Relaxed structures: Pm-3m Pd3Sn(111) on P4/nmm InBi(102)

4 cells of Pd3Sn(111) on 2 of InBi(102), with [1-21] along [010]; the film is strained by −0.5% and −2.4% in the plane and +1.4% along its normal. The learned potential PET-MAD placed the film on the substrate, for up to three pairs of terminations. DFT then relaxed up to 6 Å on each side of the interface, with the rest of the substrate held and the rest of the film rigid, and the same atoms of each slab alone.

The interface (24 Bi, 24 In, 60 Pd and 20 Sn atoms), relaxed in r2SCAN+rVV10:
128
Lattice="9.7347 0 0 0 11.0201 0 0 0 38.4" pbc="T T F"
Bi 2.424 1.462 7.041
Bi 7.291 1.462 7.041
In 2.43 9.543 7.665
In 7.298 9.543 7.665
In 4.86 0.654 8.652
In 9.728 0.654 8.652
Bi 4.861 8.648 9.126
Bi 9.729 8.648 9.126
Bi 2.415 5.752 9.211
Bi 7.282 5.752 9.211
In 2.437 2.772 9.794
In 7.304 2.772 9.794
In 4.855 4.87 10.82
In 9.722 4.87 10.82
Bi 0.008 1.83 11.44
Bi 4.875 1.83 11.44
Bi 2.432 9.985 11.368
Bi 7.299 9.985 11.368
In 2.434 6.969 11.983
In 7.301 6.969 11.983
In 0 9.141 13.087
In 4.867 9.141 13.087
Bi 0 6.102 13.622
Bi 4.867 6.102 13.622
Bi 2.434 3.31 13.693
Bi 7.301 3.31 13.693
In 2.434 0.271 14.228
In 7.301 0.271 14.228
In 0.118 2.384 15.451
In 4.748 3.469 15.566
Bi 4.69 10.185 15.887
Bi 0.022 10.287 15.875
In 1.679 4.969 16.669
In 5.002 6.207 16.735
In 7.841 4.231 16.761
Bi 7.878 7.214 16.763
Bi 2.587 8.085 16.959
Bi 6.322 1.631 17.433
Bi 1.323 1.339 18.167
In 6.354 9.413 18.498
Bi 3.063 3.891 19.459
In 3.122 9.49 19.649
Bi 9.574 3.917 19.651
Bi 4.768 6.684 19.748
In 7.979 6.716 19.724
Bi 9.636 9.489 19.651
In 4.637 1.176 19.783
In 8.128 1.152 19.799
Pd 1.5 3.948 21.907
Pd 1.518 9.461 21.95
Pd 6.375 1.178 21.968
Pd 3.918 2.577 21.985
Pd 8.776 2.577 22.044
Pd 3.91 5.302 21.988
Pd 8.788 5.339 21.983
Pd 6.387 6.681 22.003
Pd 3.905 8.072 21.983
Pd 8.808 8.067 21.967
Pd 3.933 10.807 21.982
Sn 1.497 1.195 22.15
Sn 6.343 3.919 22.142
Sn 1.489 6.697 22.145
Sn 6.373 9.457 22.128
Pd 8.813 10.824 22.057
Sn 4.745 1.185 24.351
Pd 9.607 1.188 24.391
Pd 7.176 2.545 24.382
Pd 2.318 2.569 24.366
Pd 4.737 3.942 24.377
Sn 9.627 3.943 24.366
Pd 2.317 5.305 24.364
Pd 7.193 5.314 24.373
Sn 4.756 6.693 24.366
Pd 9.609 6.691 24.371
Pd 2.321 8.078 24.367
Pd 7.198 8.06 24.363
Pd 4.745 9.44 24.36
Sn 9.626 9.44 24.377
Pd 2.326 10.816 24.364
Pd 7.185 10.829 24.381
Pd 3.139 1.177 26.697
Sn 8.006 1.177 26.697
Pd 0.705 2.555 26.697
Pd 5.573 2.555 26.697
Sn 3.139 3.932 26.697
Pd 8.006 3.932 26.697
Pd 0.705 5.31 26.697
Pd 5.573 5.31 26.697
Pd 3.139 6.687 26.697
Sn 8.006 6.687 26.697
Pd 0.705 8.065 26.697
Pd 5.573 8.065 26.697
Sn 3.139 9.442 26.697
Pd 8.006 9.442 26.697
Pd 0.705 10.82 26.697
Pd 5.573 10.82 26.697
Sn 1.532 1.177 29.03
Pd 6.386 1.18 29.01
Pd 3.966 2.549 29.008
Pd 8.836 2.561 29.01
Pd 1.519 3.935 29.01
Sn 6.399 3.932 29.03
Pd 3.968 5.316 29.01
Pd 8.834 5.304 29.008
Sn 1.532 6.687 29.03
Pd 6.386 6.69 29.01
Pd 3.966 8.059 29.008
Pd 8.836 8.071 29.01
Pd 1.519 9.445 29.01
Sn 6.399 9.442 29.03
Pd 3.968 10.826 29.01
Pd 8.834 10.814 29.008
Pd 9.663 1.179 31.286
Pd 2.355 2.555 31.285
Pd 7.223 2.556 31.288
Pd 4.796 3.934 31.286
Pd 2.356 5.311 31.288
Pd 7.222 5.31 31.285
Pd 9.663 6.689 31.286
Pd 2.355 8.065 31.285
Pd 7.223 8.066 31.288
Pd 4.796 9.444 31.286
Pd 2.356 10.821 31.288
Pd 7.222 10.82 31.285
Sn 4.787 1.18 31.412
Sn 9.654 3.935 31.412
Sn 4.787 6.69 31.412
Sn 9.654 9.445 31.412

The strained slab of Pm-3m Pd3Sn(111) alone (60 Pd and 20 Sn atoms), relaxed in r2SCAN+rVV10:
80
Lattice="9.7347 0 0 0 11.0201 0 0 0 23.04" pbc="T T F"
Sn 1.522 1.187 6.875
Pd 6.388 1.187 6.908
Pd 3.951 2.566 6.904
Pd 8.819 2.561 6.904
Pd 1.521 3.942 6.908
Sn 6.389 3.942 6.875
Pd 3.952 5.316 6.904
Pd 8.819 5.321 6.904
Sn 1.522 6.697 6.875
Pd 6.388 6.697 6.908
Pd 3.951 8.076 6.904
Pd 8.819 8.071 6.904
Pd 1.521 9.452 6.908
Sn 6.389 9.452 6.875
Pd 3.952 10.825 6.904
Pd 8.819 10.831 6.904
Sn 4.771 1.187 9.187
Pd 9.639 1.187 9.2
Pd 2.339 2.566 9.203
Pd 7.206 2.564 9.202
Pd 4.772 3.942 9.2
Sn 9.639 3.942 9.187
Pd 2.339 5.319 9.202
Pd 7.206 5.321 9.203
Sn 4.771 6.697 9.187
Pd 9.639 6.697 9.2
Pd 2.339 8.075 9.203
Pd 7.206 8.074 9.202
Pd 4.772 9.452 9.2
Sn 9.639 9.451 9.187
Pd 2.339 10.829 9.202
Pd 7.206 10.831 9.203
Pd 3.158 1.187 11.518
Sn 8.025 1.187 11.518
Pd 0.725 2.564 11.518
Pd 5.592 2.564 11.518
Sn 3.158 3.942 11.518
Pd 8.025 3.942 11.518
Pd 0.725 5.319 11.518
Pd 5.592 5.319 11.518
Pd 3.158 6.697 11.518
Sn 8.025 6.697 11.518
Pd 0.725 8.074 11.518
Pd 5.592 8.074 11.518
Sn 3.158 9.452 11.518
Pd 8.025 9.452 11.518
Pd 0.725 10.829 11.518
Pd 5.592 10.829 11.518
Pd 6.406 1.189 13.831
Pd 3.986 2.558 13.829
Pd 8.855 2.571 13.831
Pd 1.538 3.944 13.831
Pd 3.988 5.326 13.831
Pd 8.853 5.313 13.829
Pd 6.406 6.699 13.831
Pd 3.986 8.068 13.829
Pd 8.855 8.081 13.831
Pd 1.538 9.454 13.831
Pd 3.988 10.836 13.831
Pd 8.853 10.823 13.829
Sn 1.551 1.187 13.851
Sn 6.418 3.942 13.851
Sn 1.551 6.697 13.851
Sn 6.418 9.452 13.851
Pd 9.683 1.188 16.107
Pd 2.374 2.564 16.106
Pd 7.242 2.565 16.109
Pd 4.815 3.944 16.107
Pd 2.375 5.32 16.109
Pd 7.241 5.319 16.106
Pd 9.683 6.699 16.107
Pd 2.374 8.074 16.106
Pd 7.242 8.075 16.109
Pd 4.815 9.454 16.107
Pd 2.375 10.83 16.109
Pd 7.241 10.829 16.106
Sn 4.806 1.189 16.233
Sn 9.674 3.944 16.233
Sn 4.806 6.699 16.233
Sn 9.674 9.454 16.233
